Relaxed structures: P-3m1 MgI2(01-11) on I4/mmm La2O2Te(102)

2 cells of MgI2(01-11) on 1 of La2O2Te(102), with [2-1-10] along [010]; the film is strained by −0.4% and −1.0% in the plane and +0.7% along its normal. The learned potential PET-MAD placed the film on the substrate, for up to three pairs of terminations. DFT then relaxed up to 6 Å on each side of the interface, with the rest of the substrate held and the rest of the film rigid, and the same atoms of each slab alone.

The interface (24 I, 22 La, 12 Mg, 22 O and 11 Te atoms), relaxed in r2SCAN+rVV10:
91
Lattice="4.113 0 0 0 15.4434 0 0 0 51.2" pbc="T T F"
La 2.054 13.472 6.899
O 4.111 14.414 7.281
Te 0 10.816 7.35
O 0.002 6.955 7.478
La 2.054 7.932 7.999
La 4.112 4.862 8.578
Te 2.05 2.111 9.08
O 2.056 5.897 9.137
O 2.056 13.667 9.115
La 4.112 14.738 9.656
La 2.055 11.543 10.237
Te 4.112 8.727 10.823
O 4.112 12.62 10.838
O 0.001 4.895 10.878
La 2.055 5.892 11.538
La 4.111 2.753 11.939
O 2.057 3.807 12.576
O 2.057 11.529 12.576
Te 2.057 15.39 12.576
La 0 12.54 13.213
La 2.057 9.422 13.68
O 0 2.712 14.316
Te 0 6.572 14.316
O 0 10.433 14.316
La 2.057 3.723 14.953
La 0 0.605 15.42
O 2.057 1.616 16.057
O 2.057 9.338 16.057
Te 2.057 13.199 16.057
La 0 10.35 16.694
La 2.057 7.231 17.16
O 0 0.521 17.797
Te 0 4.382 17.797
O 0 8.242 17.797
La 2.057 1.532 18.434
La 0 13.857 18.901
O 2.057 7.147 19.538
Te 2.057 11.008 19.538
O 2.057 14.869 19.538
La 0 8.214 20.186
La 2.056 5.081 20.64
Te 0 2.281 21.294
O 0 6.064 21.315
O 4.112 13.733 21.27
La 2.056 14.784 21.88
La 4.112 11.637 22.548
Te 2.056 8.779 23.026
O 2.055 12.7 23.037
O 2.056 5.01 23.094
La 4.112 6.109 23.624
La 2.055 2.898 24.093
Te 4.112 0.161 24.562
O 4.112 3.948 24.891
O 4.111 12.05 24.888
La 2.055 12.982 25.292
Mg 4.111 4.129 26.816
I 2.054 6.243 27.019
I 2.05 10.164 27.414
I 2.054 2.292 27.517
I 4.106 14.066 28.196
Mg 4.106 11.357 28.821
I 4.104 4.418 30.444
Mg 2.047 6.236 30.917
I 2.047 11.925 31.003
Mg 4.103 14.204 30.995
I 4.103 8.349 31.064
I 2.046 0.728 31.252
I 2.046 6.039 33.859
I 4.102 13.761 33.859
Mg 2.046 0.341 34.15
Mg 4.102 8.063 34.15
I 4.102 2.364 34.442
I 2.046 10.086 34.442
I 4.102 7.702 37.069
I 2.046 15.424 37.069
Mg 4.102 2.004 37.36
Mg 2.046 9.725 37.36
I 2.046 4.027 37.652
I 4.102 11.749 37.652
I 4.105 1.648 40.28
I 2.049 9.37 40.28
Mg 2.048 3.664 40.569
Mg 4.104 11.385 40.569
I 4.104 5.737 40.726
I 2.048 13.458 40.726
I 2.046 3.375 43.472
Mg 4.104 5.52 43.55
I 4.102 11.097 43.472
Mg 2.048 13.242 43.55
I 2.051 7.223 44.362
I 4.107 14.945 44.362

The strained slab of P-3m1 MgI2(01-11) alone (24 I and 12 Mg atoms), relaxed in r2SCAN+rVV10:
36
Lattice="4.113 0 0 0 15.4434 0 0 0 30.24" pbc="T T F"
I 2.053 2.946 6.51
I 4.11 10.667 6.51
Mg 4.107 4.65 7.324
Mg 2.05 12.372 7.324
I 2.048 6.793 7.406
I 4.104 14.515 7.406
I 4.104 4.433 10.149
I 2.048 12.155 10.149
Mg 2.047 6.504 10.305
Mg 4.104 14.226 10.305
I 2.049 0.796 10.603
I 4.105 8.518 10.603
I 2.047 6.145 13.227
I 4.104 13.867 13.227
Mg 2.047 0.447 13.519
Mg 4.104 8.168 13.519
I 4.104 2.47 13.811
I 2.047 10.192 13.811
I 2.047 0.086 16.437
I 4.104 7.808 16.437
Mg 4.104 2.11 16.729
Mg 2.047 9.831 16.729
I 2.047 4.133 17.02
I 4.104 11.854 17.02
I 4.107 1.754 19.648
I 2.05 9.476 19.648
Mg 2.049 3.769 19.937
Mg 4.106 11.491 19.937
I 4.106 5.842 20.094
I 2.049 13.564 20.094
I 2.047 3.481 22.84
I 4.104 11.203 22.84
Mg 4.106 5.626 22.918
Mg 2.049 13.347 22.918
I 2.052 7.329 23.73
I 4.109 15.051 23.73
